Relaxed surfaces of K2HgO2 (I4/mmm)

Miller indices refer to the conventional cell with roughly a = 3.9 Å, c = 14.1 Å. A slab's termination, or an adsorbate's site, needn't be the most stable one. Unless it was free, the lattice is the bulk crystal's, which may come from another functional.

A (110) slab (6 Hg, 12 K and 12 O atoms), relaxed in r2SCAN+rVV10:
30
Lattice="5.4494 0 0 -2.7247 6.9552 0 0 0 29.1835" pbc="T T F"
Hg 0 0 7.816
O 0 1.966 7.82
K 2.725 2.406 7.769
K 0 4.55 7.769
O 2.725 4.99 7.82
Hg 2.725 0 10.478
O 2.725 1.968 10.478
K 0 2.358 10.516
K 2.725 4.598 10.516
O 0 4.988 10.478
Hg 0 0 13.24
O 0 1.966 13.239
K 2.725 2.364 13.221
K 0 4.591 13.221
O 2.725 4.989 13.239
Hg 2.725 0 15.943
O 2.725 1.966 15.945
O 0 4.989 15.945
K 0 2.364 15.962
K 2.725 4.591 15.962
Hg 0 0 18.705
O 0 1.968 18.706
K 2.725 2.358 18.668
K 0 4.598 18.668
O 2.725 4.988 18.706
Hg 2.725 0 21.367
O 2.725 1.966 21.364
K 0 2.406 21.414
K 2.725 4.55 21.414
O 0 4.99 21.364

A (211) slab (6 Hg, 12 K and 12 O atoms), relaxed in r2SCAN+rVV10:
30
Lattice="7.4699 0 0 -2.9816 8.0839 0 0 0 25.2395" pbc="T T F"
K 1.329 3.466 7.748
O 3.612 4.365 8.257
Hg 5.487 4.895 8.398
O -0.105 5.483 8.578
K 2.261 6.452 9.021
K -0.661 7.972 9.516
O 4.695 0.782 10.016
Hg 6.52 1.488 10.01
O 0.913 2.147 10.027
K 3.348 3.067 10.602
K 0.236 4.656 11.172
O 2.657 5.6 11.607
Hg 4.506 6.254 11.773
O -1.118 6.92 11.944
K 1.3 7.814 12.455
K 1.201 1.373 12.784
O 3.619 2.267 13.295
Hg 5.465 2.933 13.466
O -0.157 3.587 13.632
K 2.265 4.531 14.067
K -0.847 6.12 14.638
O 0.787 0.322 15.224
O 1.588 7.041 15.212
Hg 3.45 7.699 15.229
K 3.161 1.216 15.723
K 0.24 2.735 16.219
O 2.606 3.704 16.661
Hg 4.483 4.293 16.841
O -1.112 4.822 16.983
K 1.171 5.721 17.491

A (001) slab (2 Hg, 4 K and 4 O atoms), relaxed in r2SCAN+rVV10:
10
Lattice="3.8533 0 0 0 3.8533 0 0 0 27.2453" pbc="T T F"
K 0 0 7.78
O 1.927 1.927 8.172
Hg 1.927 1.927 10.141
O 1.927 1.927 12.109
K 0 0 12.511
K 1.927 1.927 14.734
O 0 0 15.136
Hg 0 0 17.104
O 0 0 19.074
K 1.927 1.927 19.465

A (110) slab (8 Hg, 16 K and 16 O atoms), relaxed in r2SCAN+rVV10 with the first 10 atoms held:
40
Lattice="5.4494 0 0 -2.7247 6.9552 0 0 0 34.6329" pbc="T T F"
Hg 2.725 0 15.954
O 2.725 1.966 15.954
K 0 2.365 15.954
K 2.725 4.59 15.954
O 0 4.989 15.954
Hg 0 0 18.679
O 0 1.966 18.679
K 2.725 2.365 18.679
K 0 4.59 18.679
O 2.725 4.989 18.679
Hg 0 0 7.816
O 0 1.966 7.82
K 2.725 2.406 7.769
K 0 4.55 7.769
O 2.725 4.99 7.82
Hg 2.725 0 10.478
O 2.725 1.968 10.478
K 0 2.358 10.516
K 2.725 4.598 10.516
O 0 4.988 10.478
Hg 0 0 13.24
O 0 1.966 13.239
K 2.725 2.364 13.221
K 0 4.591 13.221
O 2.725 4.989 13.239
Hg 2.725 0 21.393
O 2.725 1.966 21.394
K 0 2.364 21.411
K 2.725 4.591 21.411
O 0 4.989 21.394
K 2.725 2.358 24.117
K 0 4.598 24.117
Hg 0 0 24.154
O 0 1.968 24.155
O 2.725 4.988 24.155
Hg 2.725 0 26.817
O 2.725 1.966 26.813
O 0 4.99 26.813
K 0 2.406 26.864
K 2.725 4.55 26.864
